Relaxed structures: P-3m1 MgAl2C2(0001) on P42/mnm TiO2(110)

4 cells of MgAl2C2(0001) on 2 of TiO2(110), with [1-100] along [001]; the film is strained by +1.5% and −3.6% in the plane and +0.6% along its normal. The learned potential PET-MAD placed the film on the substrate, for up to three pairs of terminations. DFT then relaxed up to 6 Å on each side of the interface, with the rest of the substrate held and the rest of the film rigid, and the same atoms of each slab alone.

The interface (32 Al, 32 C, 16 Mg, 48 O and 24 Ti atoms), relaxed in r2SCAN+rVV10:
152
Lattice="5.9148 0 0 0 6.4877 0 0 0 56" pbc="T T F"
O 0.01 6.484 6.92
O 2.968 6.484 6.92
Ti 1.497 0.003 7.982
Ti 4.454 0.003 7.982
O 1.484 2.026 8.048
O 4.441 2.026 8.048
O 1.485 4.46 8.054
O 4.442 4.46 8.054
Ti 0.004 3.245 8.376
Ti 2.961 3.245 8.376
O 0 0.003 9.459
O 2.958 0.003 9.459
O 0 3.242 10.172
O 2.957 3.242 10.172
Ti 0.012 6.487 11.31
Ti 2.969 6.487 11.31
O 1.478 1.298 11.419
O 4.436 1.298 11.419
O 1.478 5.187 11.419
O 4.435 5.187 11.419
Ti 1.478 3.243 11.531
Ti 4.436 3.243 11.531
O 0 3.244 12.707
O 2.957 3.244 12.707
O 0 0 13.411
O 2.957 0 13.411
Ti 1.479 0 14.681
Ti 4.436 0 14.681
O 1.479 1.974 14.681
O 4.436 1.974 14.681
Ti 0 3.244 14.681
Ti 2.957 3.244 14.681
O 1.479 4.514 14.681
O 4.436 4.514 14.681
O 0 0 15.95
O 2.957 0 15.95
O 0 3.244 16.655
O 2.957 3.244 16.655
Ti 0 0 17.924
Ti 2.957 0 17.924
O 1.479 1.27 17.924
O 4.436 1.27 17.924
Ti 1.479 3.244 17.924
Ti 4.436 3.244 17.924
O 1.479 5.218 17.924
O 4.436 5.218 17.924
O 0 3.244 19.194
O 2.957 3.244 19.194
O 0 0 19.898
O 2.957 0 19.898
Ti 1.478 0.011 21.099
Ti 4.435 0.013 21.1
O 1.48 1.961 21.189
O 4.437 1.961 21.187
Ti 2.956 3.248 21.185
Ti 5.914 3.257 21.186
O 1.48 4.526 21.189
O 4.437 4.525 21.19
O 0 0.023 22.461
O 2.957 6.461 22.46
O 2.96 3.229 23.182
O 0.003 3.256 23.182
Ti 5.908 0.058 24.262
Ti 2.951 6.426 24.262
O 4.383 1.244 24.526
Ti 4.404 3.23 24.487
Ti 1.447 3.254 24.482
O 1.426 5.238 24.526
O 1.526 1.224 24.585
O 4.484 5.259 24.584
O 0.012 3.082 25.73
O 2.97 3.4 25.731
Al 5.843 2.516 27.514
Al 2.885 3.96 27.516
Al 2.832 0.829 27.697
Al 5.79 5.646 27.697
C 4.799 0.838 28.037
C 1.842 5.637 28.039
C 1.82 2.416 28.283
C 4.777 4.06 28.283
Mg 0.884 0.86 29.686
Mg 3.848 2.469 29.677
Mg 0.889 4.005 29.677
Mg 3.841 5.613 29.687
C 2.997 0.8 31.299
C 0.037 2.423 31.323
C 2.994 4.051 31.323
C 0.04 5.674 31.3
Al 4.923 0.802 31.744
Al 1.973 2.425 31.747
Al 4.93 4.05 31.747
Al 1.966 5.672 31.744
Al 3.002 0.804 33.501
Al 0.044 2.426 33.501
Al 3.002 4.048 33.501
Al 0.044 5.67 33.501
C 4.939 0.804 33.971
C 1.982 2.426 33.971
C 4.939 4.048 33.971
C 1.982 5.67 33.971
Mg 1.023 0.804 35.53
Mg 3.98 2.426 35.53
Mg 1.023 4.048 35.53
Mg 3.98 5.67 35.53
C 3.021 0.805 37.092
C 0.064 2.427 37.092
C 3.021 4.049 37.092
C 0.064 5.671 37.092
Al 4.959 0.805 37.561
Al 2.002 2.427 37.561
Al 4.959 4.049 37.561
Al 2.002 5.671 37.561
Al 3.002 0.804 39.297
Al 0.044 2.426 39.297
Al 3.002 4.048 39.297
Al 0.044 5.67 39.297
C 4.939 0.804 39.767
C 1.982 2.426 39.767
C 4.939 4.048 39.767
C 1.982 5.67 39.767
Mg 1.023 0.804 41.326
Mg 3.98 2.426 41.326
Mg 1.023 4.048 41.326
Mg 3.98 5.67 41.326
C 3.021 0.805 42.887
C 0.064 2.427 42.887
C 3.021 4.049 42.887
C 0.064 5.671 42.887
Al 4.959 0.805 43.357
Al 2.002 2.427 43.357
Al 4.959 4.049 43.357
Al 2.002 5.671 43.357
Al 3.029 0.804 45.099
Al 0.072 2.426 45.099
Al 3.029 4.048 45.099
Al 0.072 5.67 45.099
C 4.967 0.805 45.563
C 2.01 2.427 45.563
C 4.967 4.049 45.563
C 2.01 5.671 45.563
Mg 1.132 0.806 47.129
Mg 4.09 2.428 47.129
Mg 1.132 4.05 47.129
Mg 4.09 5.672 47.129
C 3.199 0.803 48.716
C 0.242 2.425 48.716
C 3.199 4.047 48.716
C 0.242 5.669 48.716
Al 5.143 0.804 49.158
Al 2.185 2.426 49.158
Al 5.143 4.048 49.158
Al 2.185 5.67 49.158

The strained slab of P-3m1 MgAl2C2(0001) alone (32 Al, 32 C and 16 Mg atoms), relaxed in r2SCAN+rVV10:
80
Lattice="5.9148 0 0 0 6.4877 0 0 0 34.56" pbc="T T F"
Al 2.81 0.799 6.561
Al 5.767 2.421 6.561
Al 2.81 4.043 6.561
Al 5.767 5.665 6.561
C 4.755 0.799 6.996
C 1.798 2.421 6.996
C 4.755 4.043 6.996
C 1.798 5.665 6.996
Mg 0.915 0.799 8.574
Mg 3.872 2.421 8.574
Mg 0.915 4.043 8.574
Mg 3.873 5.664 8.574
C 2.998 0.798 10.144
C 0.041 2.42 10.145
C 2.999 4.042 10.144
C 0.041 5.663 10.144
Al 4.934 0.798 10.61
Al 1.977 2.42 10.61
Al 4.934 4.042 10.61
Al 1.977 5.663 10.61
Al 3.004 0.797 12.352
Al 0.047 2.419 12.352
Al 3.004 4.041 12.352
Al 0.047 5.663 12.352
C 4.941 0.797 12.823
C 1.984 2.419 12.823
C 4.941 4.041 12.823
C 1.984 5.663 12.823
Mg 1.025 0.798 14.382
Mg 3.983 2.42 14.382
Mg 1.025 4.042 14.382
Mg 3.983 5.663 14.382
C 3.024 0.798 15.944
C 0.066 2.42 15.944
C 3.024 4.042 15.944
C 0.066 5.664 15.944
Al 4.962 0.798 16.413
Al 2.004 2.42 16.413
Al 4.962 4.042 16.413
Al 2.004 5.664 16.413
Al 3.004 0.797 18.148
Al 0.047 2.419 18.148
Al 3.004 4.041 18.148
Al 0.047 5.663 18.148
C 4.941 0.797 18.619
C 1.984 2.419 18.619
C 4.941 4.041 18.619
C 1.984 5.663 18.619
Mg 1.025 0.798 20.178
Mg 3.983 2.42 20.178
Mg 1.025 4.042 20.178
Mg 3.983 5.663 20.178
C 3.024 0.798 21.739
C 0.066 2.42 21.739
C 3.024 4.042 21.739
C 0.066 5.664 21.739
Al 4.962 0.798 22.209
Al 2.004 2.42 22.209
Al 4.962 4.042 22.209
Al 2.004 5.664 22.209
Al 3.032 0.798 23.951
Al 0.074 2.42 23.951
Al 3.032 4.042 23.951
Al 0.074 5.663 23.951
C 4.97 0.798 24.415
C 2.012 2.42 24.415
C 4.97 4.042 24.415
C 2.012 5.664 24.415
Mg 1.135 0.799 25.981
Mg 4.092 2.421 25.981
Mg 1.135 4.043 25.981
Mg 4.092 5.665 25.981
C 3.202 0.796 27.568
C 0.244 2.418 27.568
C 3.202 4.04 27.568
C 0.244 5.662 27.568
Al 5.145 0.797 28.01
Al 2.188 2.419 28.01
Al 5.145 4.041 28.01
Al 2.188 5.663 28.01
